Relaxed structures from a DFT study of these cases:
- the Σ5 (310)[001] symmetric tilt grain boundary in fcc Cu; pulled along its normal at 0 K with the lateral lattice held, 40-site bicrystal 3.6 Å across at its narrowest with boundaries 12 Å apart
- a perfect crystal of fcc Cu; pulled normal to (310) at 0 K with the lateral lattice held and no shear, in its smallest cell

They can include metastable forms, forms that only their symmetry keeps from distorting, and reference structures, such as a clean host or a free molecule. Many lattices were held, and may come from another functional. Learned potentials proposed many of the starting structures, and made any amorphous part.

A periodic cell (40 Cu atoms), relaxed in r2SCAN with the lattice held, which leaves a tensile stress of 1.8 GPa along z:
40
Lattice="3.5828 0 0 0 5.6649 0 0 0 23.3143" pbc="T T T"
Cu 0.895 0.895 0.007
Cu 2.687 4.722 0.009
Cu 0.896 3.14 1.158
Cu 2.687 1.409 1.573
Cu 0.895 5.371 2.113
Cu 2.687 3.708 2.721
Cu 0.895 1.965 3.305
Cu 2.686 0.285 3.845
Cu 0.894 4.255 4.41
Cu 2.685 2.552 4.99
Cu 0.893 0.849 5.559
Cu 2.684 4.821 6.115
Cu 0.892 3.118 6.683
Cu 2.683 1.415 7.263
Cu 0.892 5.384 7.828
Cu 2.683 3.704 8.368
Cu 0.891 1.96 8.951
Cu 2.682 0.297 9.559
Cu 0.89 4.258 10.099
Cu 2.682 2.526 10.515
Cu 0.889 0.944 11.668
Cu 2.681 4.771 11.664
Cu 2.681 2.527 12.815
Cu 0.89 4.257 13.23
Cu 2.681 0.296 13.769
Cu 0.89 1.958 14.377
Cu 2.682 3.702 14.962
Cu 0.89 5.382 15.501
Cu 2.682 1.411 16.066
Cu 0.891 3.114 16.646
Cu 2.683 4.817 17.215
Cu 0.892 0.846 17.77
Cu 2.684 2.549 18.338
Cu 0.893 4.252 18.918
Cu 2.685 0.282 19.484
Cu 0.894 1.962 20.024
Cu 2.686 3.706 20.607
Cu 0.894 5.369 21.215
Cu 2.686 1.408 21.755
Cu 0.895 3.14 22.171

A periodic cell (40 Cu atoms), relaxed in r2SCAN with the lattice held, which leaves a tensile stress of 6.8 GPa along z:
40
Lattice="3.5828 0 0 0 5.6649 0 0 0 24.0137" pbc="T T T"
Cu 0.893 0.843 0.009
Cu 2.684 4.675 0.008
Cu 0.893 3.095 1.184
Cu 2.684 1.359 1.64
Cu 0.893 5.333 2.185
Cu 2.685 3.667 2.813
Cu 0.893 1.94 3.404
Cu 2.685 0.259 3.967
Cu 0.893 4.237 4.547
Cu 2.685 2.539 5.142
Cu 0.893 0.844 5.723
Cu 2.685 4.82 6.3
Cu 0.893 3.125 6.88
Cu 2.685 1.428 7.476
Cu 0.893 5.405 8.056
Cu 2.685 3.724 8.618
Cu 0.893 1.998 9.209
Cu 2.684 0.331 9.839
Cu 0.893 4.305 10.384
Cu 2.685 2.57 10.837
Cu 0.892 0.986 12.004
Cu 2.684 4.819 12.016
Cu 2.683 2.565 13.19
Cu 0.892 4.302 13.646
Cu 2.684 0.328 14.193
Cu 0.892 1.995 14.821
Cu 2.684 3.721 15.41
Cu 0.892 5.402 15.974
Cu 2.684 1.425 16.554
Cu 0.892 3.122 17.15
Cu 2.684 4.818 17.729
Cu 0.893 0.841 18.307
Cu 2.684 2.537 18.887
Cu 0.893 4.235 19.484
Cu 2.684 0.257 20.063
Cu 0.893 1.938 20.626
Cu 2.684 3.664 21.216
Cu 0.892 5.331 21.846
Cu 2.685 1.357 22.392
Cu 0.893 3.093 22.845

A periodic cell (40 Cu atoms), relaxed in r2SCAN with the lattice held, which leaves a tensile stress of 10.8 GPa along z:
40
Lattice="3.5828 0 0 0 5.6649 0 0 0 24.7131" pbc="T T T"
Cu 0.897 0.817 0.004
Cu 2.688 4.652 0.021
Cu 0.894 3.069 1.209
Cu 2.686 1.329 1.702
Cu 0.893 5.312 2.252
Cu 2.684 3.64 2.903
Cu 0.893 1.927 3.499
Cu 2.683 0.245 4.085
Cu 0.892 4.227 4.679
Cu 2.683 2.535 5.292
Cu 0.891 0.844 5.885
Cu 2.683 4.825 6.483
Cu 0.891 3.135 7.076
Cu 2.682 1.443 7.686
Cu 0.891 5.425 8.282
Cu 2.683 3.742 8.868
Cu 0.891 2.029 9.465
Cu 2.683 0.358 10.112
Cu 0.892 4.341 10.665
Cu 2.683 2.6 11.16
Cu 0.892 1.021 12.359
Cu 2.685 4.856 12.361
Cu 2.689 2.603 13.564
Cu 0.897 4.345 14.058
Cu 2.69 0.361 14.61
Cu 0.899 2.033 15.259
Cu 2.69 3.746 15.855
Cu 0.9 5.429 16.441
Cu 2.691 1.447 17.036
Cu 0.9 3.139 17.649
Cu 2.692 4.829 18.241
Cu 0.9 0.848 18.839
Cu 2.692 2.538 19.432
Cu 0.901 4.23 20.044
Cu 2.692 0.248 20.639
Cu 0.9 1.931 21.225
Cu 2.691 3.643 21.82
Cu 0.9 5.315 22.469
Cu 2.69 1.332 23.022
Cu 0.9 3.074 23.517

A periodic cell (40 Cu atoms), relaxed in r2SCAN with the lattice held, which leaves a tensile stress of 13.3 GPa along z:
40
Lattice="3.5828 0 0 0 5.6649 0 0 0 25.4126" pbc="T T T"
Cu 0.911 0.746 0.063
Cu 0.908 3.149 1.217
Cu 2.699 1.392 1.791
Cu 0.906 5.373 2.416
Cu 2.696 3.691 3.029
Cu 0.903 2 3.606
Cu 2.692 0.313 4.237
Cu 0.899 4.289 4.845
Cu 2.687 2.601 5.462
Cu 0.894 0.92 6.066
Cu 2.683 4.905 6.682
Cu 0.889 3.216 7.284
Cu 2.677 1.529 7.912
Cu 0.884 5.518 8.517
Cu 2.674 3.84 9.112
Cu 0.881 2.135 9.727
Cu 2.672 0.456 10.403
Cu 0.881 4.45 10.952
Cu 2.671 2.742 11.462
Cu 0.88 1.093 12.324
Cu 2.673 4.935 12.771
Cu 2.678 2.522 13.922
Cu 0.888 4.278 14.498
Cu 2.682 0.297 15.126
Cu 0.891 1.98 15.736
Cu 2.684 3.67 16.312
Cu 0.895 5.357 16.943
Cu 2.688 1.381 17.551
Cu 0.899 3.069 18.168
Cu 2.693 4.751 18.771
Cu 0.903 0.767 19.388
Cu 2.696 2.458 19.99
Cu 0.907 4.145 20.618
Cu 2.7 0.157 21.223
Cu 0.91 1.837 21.818
Cu 2.702 3.543 22.433
Cu 0.911 5.222 23.11
Cu 2.703 1.229 23.658
Cu 0.912 2.939 24.168
Cu 2.703 4.588 25.039

A periodic cell (40 Cu atoms), relaxed in r2SCAN with the lattice held, which leaves a tensile stress of 15.9 GPa along z:
40
Lattice="3.5828 0 0 0 5.6649 0 0 0 26.112" pbc="T T T"
Cu 0.905 0.716 0.089
Cu 0.891 3.198 1.237
Cu 2.683 1.443 1.881
Cu 0.888 5.424 2.534
Cu 2.679 3.737 3.14
Cu 0.887 2.056 3.718
Cu 2.677 0.366 4.374
Cu 0.885 4.339 4.995
Cu 2.675 2.653 5.62
Cu 0.884 0.971 6.238
Cu 2.675 4.953 6.872
Cu 0.884 3.263 7.486
Cu 2.676 1.577 8.122
Cu 0.884 5.562 8.744
Cu 2.676 3.88 9.357
Cu 0.886 2.179 9.979
Cu 2.679 0.491 10.667
Cu 0.889 4.485 11.229
Cu 2.68 2.783 11.771
Cu 0.891 1.111 12.543
Cu 2.689 4.955 13.144
Cu 2.702 2.473 14.293
Cu 0.91 4.228 14.936
Cu 2.704 0.247 15.589
Cu 0.913 1.934 16.196
Cu 2.705 3.615 16.774
Cu 0.914 5.305 17.43
Cu 2.706 1.331 18.051
Cu 0.915 3.018 18.676
Cu 2.707 4.7 19.294
Cu 0.916 0.718 19.928
Cu 2.707 2.408 20.542
Cu 0.916 4.094 21.178
Cu 2.706 0.109 21.8
Cu 0.915 1.791 22.413
Cu 2.706 3.492 23.036
Cu 0.913 5.18 23.724
Cu 2.704 1.186 24.285
Cu 0.913 2.887 24.827
Cu 2.703 4.559 25.6

A periodic cell (40 Cu atoms), relaxed in r2SCAN with the lattice held, which leaves a tensile stress of 18.0 GPa along z:
40
Lattice="3.5828 0 0 0 5.6649 0 0 0 26.8114" pbc="T T T"
Cu 0.908 0.739 0.098
Cu 0.885 3.198 1.279
Cu 2.677 1.454 1.978
Cu 0.883 5.432 2.642
Cu 2.674 3.741 3.256
Cu 0.883 2.061 3.841
Cu 2.674 0.369 4.51
Cu 0.881 4.341 5.142
Cu 2.672 2.653 5.779
Cu 0.879 0.969 6.412
Cu 2.671 4.949 7.058
Cu 0.879 3.257 7.683
Cu 2.671 1.571 8.329
Cu 0.88 5.553 8.964
Cu 2.672 3.868 9.593
Cu 0.88 2.171 10.228
Cu 2.672 0.478 10.91
Cu 0.881 4.467 11.495
Cu 2.673 2.769 12.073
Cu 0.881 1.075 12.772
Cu 2.686 4.932 13.503
Cu 2.709 2.474 14.685
Cu 0.916 4.217 15.382
Cu 2.711 0.239 16.047
Cu 0.92 1.93 16.66
Cu 2.712 3.61 17.246
Cu 0.921 5.302 17.915
Cu 2.712 1.329 18.548
Cu 0.921 3.017 19.184
Cu 2.712 4.702 19.816
Cu 0.92 0.723 20.462
Cu 2.71 2.414 21.088
Cu 0.919 4.1 21.734
Cu 2.71 0.118 22.368
Cu 0.918 1.803 22.999
Cu 2.708 3.499 23.633
Cu 0.916 5.193 24.316
Cu 2.708 1.204 24.901
Cu 0.916 2.902 25.478
Cu 2.708 4.595 26.177

A periodic cell (40 Cu atoms), relaxed in r2SCAN with the lattice held, which leaves a tensile stress of 18.2 GPa along z:
40
Lattice="3.5828 0 0 0 5.6649 0 0 0 26.9863" pbc="T T T"
Cu 0.91 0.766 0.084
Cu 0.885 3.14 1.319
Cu 2.678 1.405 1.999
Cu 0.883 5.387 2.664
Cu 2.673 3.695 3.284
Cu 0.881 2.015 3.867
Cu 2.671 0.323 4.536
Cu 0.878 4.294 5.172
Cu 2.669 2.605 5.81
Cu 0.876 0.922 6.44
Cu 2.667 4.902 7.087
Cu 0.875 3.209 7.719
Cu 2.666 1.523 8.364
Cu 0.874 5.505 8.999
Cu 2.665 3.82 9.631
Cu 0.874 2.127 10.27
Cu 2.665 0.431 10.944
Cu 0.875 4.413 11.537
Cu 2.666 2.721 12.138
Cu 0.873 1.011 12.775
Cu 2.675 4.892 13.569
Cu 2.7 2.549 14.839
Cu 0.908 4.276 15.516
Cu 2.702 0.292 16.187
Cu 0.911 1.983 16.806
Cu 2.703 3.664 17.388
Cu 0.913 5.354 18.058
Cu 2.706 1.381 18.695
Cu 0.915 3.069 19.331
Cu 2.708 4.751 19.962
Cu 0.918 0.769 20.609
Cu 2.71 2.46 21.24
Cu 0.92 4.145 21.885
Cu 2.711 0.161 22.52
Cu 0.921 1.845 23.152
Cu 2.712 3.538 23.788
Cu 0.921 5.231 24.467
Cu 2.712 1.245 25.055
Cu 0.92 2.939 25.645
Cu 2.713 4.64 26.309

A periodic cell (40 Cu atoms), relaxed in PBEsol with the lattice held, which leaves a tensile stress of 1.7 GPa along z:
40
Lattice="3.5692 0 0 0 5.6434 0 0 0 23.2259" pbc="T T T"
Cu 0.894 0.879 -0.002
Cu 2.677 4.688 0
Cu 0.891 3.118 1.145
Cu 2.677 1.397 1.556
Cu 0.891 5.342 2.097
Cu 2.676 3.686 2.702
Cu 0.892 1.949 3.285
Cu 2.676 0.276 3.82
Cu 0.891 4.232 4.385
Cu 2.676 2.535 4.962
Cu 0.892 0.839 5.529
Cu 2.676 4.797 6.082
Cu 0.892 3.101 6.648
Cu 2.676 1.405 7.226
Cu 0.892 5.359 7.791
Cu 2.677 3.686 8.327
Cu 0.892 1.95 8.909
Cu 2.677 0.294 9.513
Cu 0.893 4.238 10.056
Cu 2.677 2.518 10.466
Cu 0.894 0.952 11.613
Cu 2.678 4.759 11.611
Cu 2.679 2.518 12.758
Cu 0.894 4.238 13.167
Cu 2.679 0.294 13.711
Cu 0.895 1.951 14.315
Cu 2.679 3.687 14.898
Cu 0.894 5.36 15.433
Cu 2.679 1.405 15.999
Cu 0.895 3.101 16.576
Cu 2.68 4.798 17.143
Cu 0.895 0.84 17.694
Cu 2.679 2.536 18.262
Cu 0.895 4.233 18.838
Cu 2.68 0.278 19.404
Cu 0.895 1.951 19.94
Cu 2.68 3.687 20.521
Cu 0.896 5.344 21.126
Cu 2.679 1.4 21.669
Cu 0.896 3.121 22.079

A periodic cell (40 Cu atoms), relaxed in PBEsol with the lattice held, which leaves a tensile stress of 6.9 GPa along z:
40
Lattice="3.5692 0 0 0 5.6434 0 0 0 23.9227" pbc="T T T"
Cu 0.885 0.833 0.002
Cu 0.885 3.084 1.171
Cu 2.67 1.357 1.62
Cu 0.885 5.314 2.171
Cu 2.669 3.653 2.795
Cu 0.885 1.934 3.383
Cu 2.669 0.259 3.942
Cu 0.885 4.221 4.522
Cu 2.669 2.53 5.116
Cu 0.884 0.841 5.694
Cu 2.669 4.803 6.268
Cu 0.885 3.114 6.846
Cu 2.67 1.423 7.44
Cu 0.885 5.385 8.02
Cu 2.67 3.71 8.578
Cu 0.885 1.991 9.167
Cu 2.669 0.33 9.793
Cu 0.885 4.287 10.342
Cu 2.669 2.561 10.79
Cu 0.885 0.996 11.959
Cu 2.67 4.808 11.962
Cu 2.67 2.558 13.133
Cu 0.885 4.284 13.582
Cu 2.67 0.327 14.132
Cu 0.885 1.987 14.757
Cu 2.67 3.706 15.346
Cu 0.885 5.381 15.904
Cu 2.67 1.419 16.484
Cu 0.885 3.11 17.077
Cu 2.67 4.799 17.656
Cu 0.886 0.837 18.23
Cu 2.67 2.526 18.808
Cu 0.885 4.217 19.402
Cu 2.67 0.255 19.982
Cu 0.885 1.929 20.54
Cu 2.67 3.649 21.129
Cu 0.886 5.31 21.756
Cu 2.67 1.352 22.304
Cu 0.885 3.077 22.751
Cu 2.669 4.647 23.912

A periodic cell (40 Cu atoms), relaxed in PBEsol with the lattice held, which leaves a tensile stress of 11.1 GPa along z:
40
Lattice="3.5692 0 0 0 5.6434 0 0 0 24.6194" pbc="T T T"
Cu 0.884 0.802 0.001
Cu 2.668 4.618 0.004
Cu 0.883 3.053 1.2
Cu 2.668 1.321 1.686
Cu 0.883 5.288 2.241
Cu 2.668 3.622 2.887
Cu 0.883 1.915 3.482
Cu 2.668 0.239 4.064
Cu 0.883 4.205 4.659
Cu 2.668 2.519 5.267
Cu 0.883 0.835 5.859
Cu 2.668 4.801 6.454
Cu 0.883 3.117 7.045
Cu 2.668 1.429 7.654
Cu 0.883 5.396 8.249
Cu 2.668 3.72 8.83
Cu 0.883 2.013 9.424
Cu 2.668 0.347 10.072
Cu 0.884 4.314 10.627
Cu 2.668 2.582 11.113
Cu 0.885 1.016 12.309
Cu 2.669 4.831 12.312
Cu 2.67 2.578 13.509
Cu 0.885 4.31 13.996
Cu 2.67 0.344 14.553
Cu 0.885 2.01 15.197
Cu 2.67 3.717 15.792
Cu 0.885 5.393 16.374
Cu 2.67 1.427 16.969
Cu 0.885 3.114 17.578
Cu 2.67 4.798 18.169
Cu 0.885 0.833 18.764
Cu 2.67 2.517 19.355
Cu 0.885 4.204 19.964
Cu 2.67 0.238 20.559
Cu 0.885 1.915 21.141
Cu 2.67 3.622 21.735
Cu 0.885 5.287 22.381
Cu 2.669 1.321 22.936
Cu 0.885 3.054 23.423

A periodic cell (40 Cu atoms), relaxed in PBEsol with the lattice held, which leaves a tensile stress of 14.5 GPa along z:
40
Lattice="3.5692 0 0 0 5.6434 0 0 0 25.3162" pbc="T T T"
Cu 2.667 4.601 0.013
Cu 0.884 3.035 1.225
Cu 2.669 1.301 1.748
Cu 0.884 5.272 2.308
Cu 2.669 3.601 2.978
Cu 0.884 1.902 3.577
Cu 2.669 0.225 4.181
Cu 0.884 4.193 4.792
Cu 2.669 2.51 5.415
Cu 0.885 0.828 6.02
Cu 2.669 4.796 6.635
Cu 0.884 3.115 7.24
Cu 2.669 1.431 7.863
Cu 0.884 5.399 8.475
Cu 2.668 3.722 9.078
Cu 0.884 2.023 9.676
Cu 2.67 0.352 10.345
Cu 0.884 4.324 10.908
Cu 2.668 2.587 11.431
Cu 0.88 1.021 12.657
Cu 2.667 4.838 12.657
Cu 2.667 2.583 13.882
Cu 0.882 4.322 14.405
Cu 2.667 0.35 14.972
Cu 0.882 2.022 15.636
Cu 2.666 3.72 16.235
Cu 0.882 5.398 16.839
Cu 2.667 1.431 17.45
Cu 0.883 3.116 18.074
Cu 2.667 4.798 18.677
Cu 0.882 0.83 19.294
Cu 2.667 2.511 19.898
Cu 0.883 4.196 20.521
Cu 2.667 0.229 21.132
Cu 0.883 1.908 21.737
Cu 2.667 3.605 22.335
Cu 0.883 5.277 22.999
Cu 2.668 1.306 23.565
Cu 0.883 3.044 24.092
Cu 0.883 0.786 25.312

A periodic cell (40 Cu atoms), relaxed in PBEsol with the lattice held, which leaves a tensile stress of 16.7 GPa along z:
40
Lattice="3.5692 0 0 0 5.6434 0 0 0 26.013" pbc="T T T"
Cu 0.886 0.761 0.033
Cu 0.886 3.125 1.204
Cu 2.671 1.364 1.827
Cu 0.886 5.325 2.463
Cu 2.671 3.634 3.085
Cu 0.886 1.949 3.668
Cu 2.671 0.255 4.314
Cu 0.886 4.207 4.937
Cu 2.671 2.517 5.568
Cu 0.886 0.831 6.183
Cu 2.671 4.787 6.815
Cu 0.886 3.101 7.429
Cu 2.67 1.411 8.06
Cu 0.886 5.362 8.683
Cu 2.67 3.669 9.33
Cu 0.886 1.985 9.914
Cu 2.671 0.293 10.532
Cu 0.886 4.255 11.172
Cu 2.671 2.492 11.798
Cu 2.67 4.873 12.962
Cu 0.885 1.036 13.481
Cu 2.67 2.682 14.314
Cu 0.885 4.379 14.838
Cu 2.67 0.396 15.402
Cu 0.886 2.067 16.093
Cu 2.67 3.758 16.715
Cu 0.886 5.428 17.322
Cu 2.671 1.451 17.945
Cu 0.886 3.127 18.575
Cu 2.67 4.805 19.191
Cu 0.886 0.831 19.823
Cu 2.671 2.508 20.439
Cu 0.886 4.184 21.068
Cu 2.671 0.207 21.692
Cu 0.886 1.877 22.3
Cu 2.671 3.568 22.921
Cu 0.887 5.239 23.611
Cu 2.671 1.257 24.174
Cu 0.886 2.955 24.7
Cu 2.67 4.601 25.538

A periodic cell (40 Cu atoms), relaxed in PBEsol with the lattice held, which leaves a tensile stress of 18.7 GPa along z:
40
Lattice="3.5692 0 0 0 5.6434 0 0 0 26.7098" pbc="T T T"
Cu 0.887 0.772 0.03
Cu 0.887 3.149 1.223
Cu 2.671 1.39 1.907
Cu 0.887 5.347 2.572
Cu 2.672 3.65 3.186
Cu 0.886 1.967 3.777
Cu 2.671 0.272 4.44
Cu 0.887 4.217 5.077
Cu 2.67 2.525 5.719
Cu 0.886 0.836 6.349
Cu 2.671 4.79 6.989
Cu 0.886 3.101 7.619
Cu 2.671 1.408 8.262
Cu 0.886 5.355 8.899
Cu 2.67 3.658 9.562
Cu 0.886 1.976 10.152
Cu 2.67 0.278 10.768
Cu 0.885 4.234 11.432
Cu 2.67 2.477 12.115
Cu 2.671 4.849 13.312
Cu 0.887 0.993 13.983
Cu 2.671 2.667 14.716
Cu 0.887 4.357 15.278
Cu 2.67 0.379 15.858
Cu 0.887 2.057 16.55
Cu 2.672 3.742 17.179
Cu 0.886 5.414 17.802
Cu 2.671 1.439 18.438
Cu 0.887 3.115 19.074
Cu 2.671 4.794 19.701
Cu 0.887 0.824 20.348
Cu 2.672 2.504 20.977
Cu 0.887 4.18 21.613
Cu 2.671 0.205 22.248
Cu 0.887 1.877 22.87
Cu 2.671 3.563 23.501
Cu 0.887 5.24 24.193
Cu 2.671 1.262 24.774
Cu 0.887 2.952 25.334
Cu 2.671 4.626 26.069

A periodic cell (40 Cu atoms), relaxed in PBEsol with the lattice held, which leaves a tensile stress of 19.2 GPa along z:
40
Lattice="3.5692 0 0 0 5.6434 0 0 0 27.0581" pbc="T T T"
Cu 0.887 0.804 0.008
Cu 0.887 3.117 1.282
Cu 2.672 1.375 1.965
Cu 0.887 5.335 2.647
Cu 2.673 3.639 3.255
Cu 0.888 1.96 3.844
Cu 2.672 0.267 4.517
Cu 0.887 4.213 5.154
Cu 2.671 2.525 5.8
Cu 0.886 0.838 6.432
Cu 2.671 4.794 7.076
Cu 0.887 3.109 7.71
Cu 2.672 1.418 8.354
Cu 0.887 5.365 8.995
Cu 2.672 3.673 9.665
Cu 0.887 1.995 10.254
Cu 2.671 0.297 10.86
Cu 0.888 4.259 11.547
Cu 2.673 2.518 12.222
Cu 2.672 4.813 13.511
Cu 0.887 0.936 14.27
Cu 2.673 2.634 14.924
Cu 0.888 4.32 15.516
Cu 2.672 0.353 16.112
Cu 0.888 2.037 16.791
Cu 2.672 3.722 17.427
Cu 0.888 5.397 18.056
Cu 2.671 1.427 18.695
Cu 0.887 3.107 19.332
Cu 2.672 4.791 19.965
Cu 0.887 0.824 20.617
Cu 2.671 2.508 21.25
Cu 0.886 4.189 21.888
Cu 2.671 0.218 22.526
Cu 0.887 1.895 23.155
Cu 2.671 3.579 23.79
Cu 0.887 5.263 24.471
Cu 2.672 1.294 25.065
Cu 0.886 2.981 25.654
Cu 2.67 4.677 26.318

A periodic cell (40 Cu atoms), relaxed in RPBE with the lattice held, which leaves a tensile stress of 1.4 GPa along z:
40
Lattice="3.6801 0 0 0 5.8187 0 0 0 23.9472" pbc="T T T"
Cu 0.917 0.908 0.002
Cu 2.758 4.839 0.004
Cu 0.917 3.214 1.187
Cu 2.757 1.438 1.611
Cu 0.917 5.507 2.169
Cu 2.757 3.796 2.794
Cu 0.917 2.007 3.389
Cu 2.757 0.282 3.946
Cu 0.917 4.36 4.524
Cu 2.757 2.611 5.122
Cu 0.917 0.864 5.704
Cu 2.757 4.942 6.274
Cu 0.917 3.195 6.857
Cu 2.757 1.446 7.454
Cu 0.917 5.524 8.032
Cu 2.757 3.8 8.588
Cu 0.917 2.01 9.185
Cu 2.757 0.3 9.81
Cu 0.917 4.369 10.367
Cu 2.757 2.594 10.792
Cu 0.917 0.97 11.969
Cu 2.757 4.9 11.977
Cu 2.757 2.593 13.159
Cu 0.917 4.369 13.586
Cu 2.757 0.3 14.143
Cu 0.917 2.011 14.768
Cu 2.757 3.8 15.363
Cu 0.917 5.525 15.92
Cu 2.757 1.448 16.498
Cu 0.917 3.197 17.095
Cu 2.757 4.945 17.678
Cu 0.917 0.866 18.248
Cu 2.757 2.613 18.83
Cu 0.917 4.363 19.427
Cu 2.757 0.285 20.006
Cu 0.917 2.01 20.562
Cu 2.757 3.8 21.158
Cu 0.917 5.509 21.782
Cu 2.757 1.441 22.34
Cu 0.917 3.216 22.766

A periodic cell (40 Cu atoms), relaxed in RPBE with the lattice held, which leaves a tensile stress of 5.2 GPa along z:
40
Lattice="3.6801 0 0 0 5.8187 0 0 0 24.6656" pbc="T T T"
Cu 0.915 0.863 0.002
Cu 2.756 4.797 -0.001
Cu 0.915 3.175 1.213
Cu 2.755 1.395 1.68
Cu 0.915 5.477 2.242
Cu 2.756 3.763 2.889
Cu 0.916 1.991 3.492
Cu 2.755 0.264 4.072
Cu 0.916 4.349 4.665
Cu 2.756 2.605 5.278
Cu 0.916 0.864 5.873
Cu 2.756 4.947 6.466
Cu 0.916 3.206 7.059
Cu 2.756 1.462 7.673
Cu 0.916 5.548 8.266
Cu 2.755 3.821 8.846
Cu 0.915 2.049 9.448
Cu 2.755 0.334 10.096
Cu 0.915 4.417 10.658
Cu 2.756 2.636 11.124
Cu 0.915 1.012 12.338
Cu 2.755 4.948 12.335
Cu 2.754 2.635 13.546
Cu 0.914 4.416 14.013
Cu 2.754 0.334 14.576
Cu 0.914 2.048 15.222
Cu 2.754 3.82 15.824
Cu 0.914 5.548 16.405
Cu 2.754 1.463 16.998
Cu 0.914 3.207 17.611
Cu 2.754 4.948 18.205
Cu 0.914 0.866 18.799
Cu 2.754 2.606 19.393
Cu 0.914 4.351 20.005
Cu 2.754 0.266 20.599
Cu 0.914 1.994 21.179
Cu 2.754 3.766 21.781
Cu 0.914 5.48 22.427
Cu 2.754 1.398 22.991
Cu 0.913 3.178 23.457

A periodic cell (40 Cu atoms), relaxed in RPBE with the lattice held, which leaves a tensile stress of 8.3 GPa along z:
40
Lattice="3.6801 0 0 0 5.8187 0 0 0 25.384" pbc="T T T"
Cu 0.919 0.833 -0.001
Cu 2.76 4.77 0.004
Cu 0.919 3.149 1.239
Cu 2.759 1.364 1.744
Cu 0.919 5.456 2.313
Cu 2.759 3.736 2.982
Cu 0.919 1.978 3.589
Cu 2.759 0.249 4.193
Cu 0.919 4.338 4.803
Cu 2.759 2.599 5.431
Cu 0.919 0.863 6.038
Cu 2.758 4.95 6.653
Cu 0.919 3.214 7.26
Cu 2.759 1.475 7.89
Cu 0.919 5.565 8.498
Cu 2.759 3.837 9.101
Cu 0.919 2.077 9.709
Cu 2.759 0.357 10.38
Cu 0.919 4.449 10.946
Cu 2.759 2.664 11.451
Cu 0.917 1.036 12.672
Cu 2.759 4.975 12.693
Cu 2.759 2.654 13.928
Cu 0.918 4.442 14.436
Cu 2.76 0.35 15.007
Cu 0.919 2.071 15.674
Cu 2.759 3.83 16.28
Cu 0.919 5.559 16.885
Cu 2.759 1.47 17.494
Cu 0.919 3.209 18.122
Cu 2.759 4.946 18.729
Cu 0.918 0.859 19.346
Cu 2.759 2.595 19.951
Cu 0.919 4.335 20.581
Cu 2.759 0.246 21.19
Cu 0.919 1.975 21.794
Cu 2.759 3.734 22.401
Cu 0.919 5.454 23.069
Cu 2.759 1.363 23.638
Cu 0.919 3.149 24.144

A periodic cell (40 Cu atoms), relaxed in RPBE with the lattice held, which leaves a tensile stress of 10.3 GPa along z:
40
Lattice="3.6801 0 0 0 5.8187 0 0 0 26.1024" pbc="T T T"
Cu 2.756 4.748 0.375
Cu 0.917 3.067 1.305
Cu 2.757 1.311 1.821
Cu 0.917 5.415 2.383
Cu 2.757 3.694 3.085
Cu 0.917 1.942 3.715
Cu 2.757 0.219 4.325
Cu 0.917 4.318 4.949
Cu 2.757 2.586 5.588
Cu 0.917 0.854 6.208
Cu 2.757 4.949 6.841
Cu 0.917 3.217 7.463
Cu 2.756 1.485 8.101
Cu 0.917 5.584 8.725
Cu 2.757 3.861 9.337
Cu 0.916 2.11 9.965
Cu 2.756 0.39 10.664
Cu 0.916 4.493 11.228
Cu 2.756 2.735 11.747
Cu 0.916 1.053 12.677
Cu 2.756 5.009 13.08
Cu 2.758 2.61 14.286
Cu 0.916 4.418 14.873
Cu 2.756 0.33 15.499
Cu 0.916 2.068 16.143
Cu 2.756 3.811 16.734
Cu 0.916 5.552 17.378
Cu 2.756 1.474 18.003
Cu 0.915 3.217 18.642
Cu 2.755 4.954 19.258
Cu 0.915 0.874 19.895
Cu 2.755 2.611 20.512
Cu 0.915 4.354 21.15
Cu 2.755 0.276 21.774
Cu 0.915 2.017 22.421
Cu 2.755 3.759 23.012
Cu 0.916 5.496 23.651
Cu 2.756 1.408 24.281
Cu 0.915 3.215 24.871
Cu 0.917 0.799 26.07

A periodic cell (40 Cu atoms), relaxed in RPBE with the lattice held, which leaves a tensile stress of 12.2 GPa along z:
40
Lattice="3.6801 0 0 0 5.8187 0 0 0 26.8208" pbc="T T T"
Cu 2.753 4.765 0.548
Cu 0.913 3.058 1.36
Cu 2.753 1.311 1.908
Cu 0.913 5.416 2.484
Cu 2.753 3.689 3.194
Cu 0.913 1.946 3.833
Cu 2.753 0.223 4.459
Cu 0.913 4.324 5.097
Cu 2.753 2.594 5.743
Cu 0.913 0.863 6.377
Cu 2.753 4.957 7.027
Cu 0.913 3.226 7.661
Cu 2.753 1.496 8.307
Cu 0.913 5.597 8.944
Cu 2.754 3.874 9.572
Cu 0.913 2.131 10.21
Cu 2.754 0.404 10.919
Cu 0.914 4.508 11.496
Cu 2.754 2.763 12.046
Cu 0.914 1.055 12.851
Cu 2.754 5.021 13.444
Cu 2.754 2.584 14.657
Cu 0.914 4.393 15.313
Cu 2.755 0.308 15.97
Cu 0.914 2.053 16.606
Cu 2.754 3.789 17.198
Cu 0.915 5.536 17.867
Cu 2.754 1.464 18.507
Cu 0.914 3.208 19.157
Cu 2.755 4.948 19.788
Cu 0.914 0.87 20.439
Cu 2.754 2.61 21.071
Cu 0.915 4.354 21.721
Cu 2.754 0.283 22.361
Cu 0.914 2.029 23.03
Cu 2.754 3.765 23.623
Cu 0.914 5.511 24.258
Cu 2.754 1.425 24.916
Cu 0.915 3.235 25.571
Cu 0.913 0.799 26.784
